Relaxed crystal structures

Bi2TeO6 (Cmce), relaxed in HSE06:
{"group": "Cmce", "cell": {"a": 5.37, "b": 16.752, "c": 5.358}, "sites": [["Te", "4a", 0, 0, 0], ["Bi", "8f", 0, 0.1733, 0.4842], ["O", "8e", 0.25, 0.9725, 0.25], ["O", "8e", 0.25, 0.2474, 0.25], ["O", "8f", 0, 0.1081, 0.0803]]}

La2ThO4Te (P4/mmm), relaxed in HSE06:
{"group": "P4/mmm", "cell": {"a": 4.03, "c": 9.441}, "sites": [["Th", "1a", 0, 0, 0], ["La", "2h", 0.5, 0.5, 0.2765], ["O", "4i", 0, 0.5, 0.1452], ["Te", "1b", 0, 0, 0.5]]}

BiAlTeO6 (Pna21), relaxed in HSE06:
{"group": "Pna2_1", "cell": {"a": 10.61, "b": 5.331, "c": 7.414}, "sites": [["Bi", "4a", 0.4556, 0.0682, 0.25], ["Te", "4a", 0.3582, 0.5518, 0.5033], ["Al", "4a", 0.3584, 0.5507, 0.997], ["O", "4a", 0.2828, 0.863, 0.4468], ["O", "4a", 0.2885, 0.8675, 0.0516], ["O", "4a", 0.5215, 0.7208, 0.4695], ["O", "4a", 0.5247, 0.7257, 0.0327], ["O", "4a", 0.6247, 0.349, 0.2501], ["O", "4a", 0.3565, 0.451, 0.2524]]}

BiAlTeO6 (P6322), relaxed in HSE06:
{"group": "P6_322", "cell": {"a": 5.039, "c": 10.192}, "sites": [["Bi", "2a", 0, 0, 0], ["Al", "2c", "1/3", "2/3", 0.25], ["Te", "2d", "2/3", "1/3", 0.25], ["O", "12i", 0.3707, 0.9988, 0.1466]]}
